Relaxed structures: P42/mnm TaO2(100) on Cmc21 Si2N2O(100)

2 cells of TaO2(100) on 1 of Si2N2O(100), with [010] along [001]; the film is strained by −2.0% and −3.8% in the plane and +3.3% along its normal. The learned potential PET-MAD placed the film on the substrate, for up to three pairs of terminations. DFT then relaxed up to 6 Å on each side of the interface, with the rest of the substrate held and the rest of the film rigid, and the same atoms of each slab alone.

The interface (20 N, 30 O, 20 Si and 10 Ta atoms), relaxed in r2SCAN+rVV10:
80
Lattice="4.8488 0 0 0 5.4893 0 0 0 50.4" pbc="T T F"
O 0.34 1.614 7.669
Si 0.057 1.877 9.138
N 3.216 2.065 9.71
N 0.759 3.452 9.734
Si 2.4 3.494 9.696
N 3.203 4.841 10.228
N 0.746 0.736 10.326
Si 2.412 0.851 10.628
Si 0.031 4.72 10.636
O 2.706 1.145 12.201
O 0.224 4.321 12.201
Si 2.423 0.83 13.77
Si 4.848 4.659 13.77
N 0.749 0.682 14.133
N 3.174 4.807 14.133
N 3.174 2.062 14.709
N 0.749 3.427 14.709
Si 4.848 1.915 15.072
Si 2.423 3.575 15.072
O 0.255 1.574 16.64
O 2.679 3.915 16.64
Si 4.848 1.915 18.207
Si 2.423 3.575 18.207
N 3.174 2.062 18.57
N 0.749 3.427 18.57
N 0.749 0.682 19.147
N 3.174 4.807 19.147
Si 2.423 0.83 19.509
Si 4.848 4.659 19.509
O 2.679 1.171 21.077
O 0.255 4.319 21.077
Si 2.423 0.83 22.645
Si 4.848 4.659 22.645
N 0.749 0.682 23.007
N 3.174 4.807 23.007
N 3.174 2.062 23.584
N 0.749 3.427 23.584
Si 4.848 1.915 23.946
Si 2.423 3.575 23.946
O 0.277 1.597 25.5
O 2.675 3.851 25.534
Si 0.061 1.826 27.088
Si 2.49 3.466 27.106
N 3.245 1.956 27.473
N 0.836 3.296 27.553
N 0.846 0.537 27.862
N 3.259 4.687 28.037
Si 2.476 0.707 28.378
Si 0.076 4.593 28.373
O 2.49 0.87 29.983
O 0.375 4.629 30.021
O 0.015 2.055 30.489
Ta 1.086 0.667 31.318
Ta 0.78 3.444 31.631
O 2.201 4.695 32.313
O 2.082 2.124 32.375
O 4.54 0.678 32.906
O 4.457 3.421 33.053
Ta 3.317 1.957 33.977
Ta 3.306 4.884 33.971
O 2.052 0.679 34.922
O 2.135 3.426 34.936
O 4.515 2.076 35.523
O 4.539 4.767 35.501
Ta 0.882 0.677 36.49
Ta 0.882 3.422 36.49
O 2.037 2.05 37.524
O 2.037 4.794 37.524
O 4.497 0.672 38.071
O 4.497 3.416 38.071
Ta 3.293 2.046 39.022
Ta 3.293 4.79 39.022
O 2.063 0.673 40.025
O 2.063 3.418 40.025
O 4.325 2.05 40.786
O 4.325 4.794 40.786
Ta 0.815 0.678 41.452
Ta 0.815 3.423 41.452
O 1.257 2.051 42.747
O 1.257 4.795 42.747

The strained slab of P42/mnm TaO2(100) alone (20 O and 10 Ta atoms), relaxed in r2SCAN+rVV10:
30
Lattice="4.8488 0 0 0 5.4893 0 0 0 25.6" pbc="T T F"
O 1.115 4.706 6.397
O 4.665 1.976 6.94
Ta 0.896 0.58 7.74
Ta 0.836 3.41 7.797
O 2.018 2.021 8.735
O 2.076 4.729 8.786
O 4.493 0.631 9.29
O 4.429 3.398 9.311
Ta 3.317 1.97 10.3
Ta 3.31 4.814 10.327
O 2.093 0.661 11.319
O 2.141 3.382 11.323
O 4.516 2.024 11.877
O 4.541 4.741 11.873
Ta 0.885 0.639 12.843
Ta 0.885 3.384 12.843
O 2.04 2.012 13.877
O 2.04 4.756 13.877
O 4.5 0.634 14.424
O 4.5 3.378 14.424
Ta 3.296 2.007 15.376
Ta 3.296 4.752 15.376
O 2.066 0.635 16.378
O 2.066 3.38 16.378
O 4.328 2.012 17.139
O 4.328 4.756 17.139
Ta 0.818 0.64 17.805
Ta 0.818 3.385 17.805
O 1.26 2.013 19.1
O 1.26 4.757 19.1
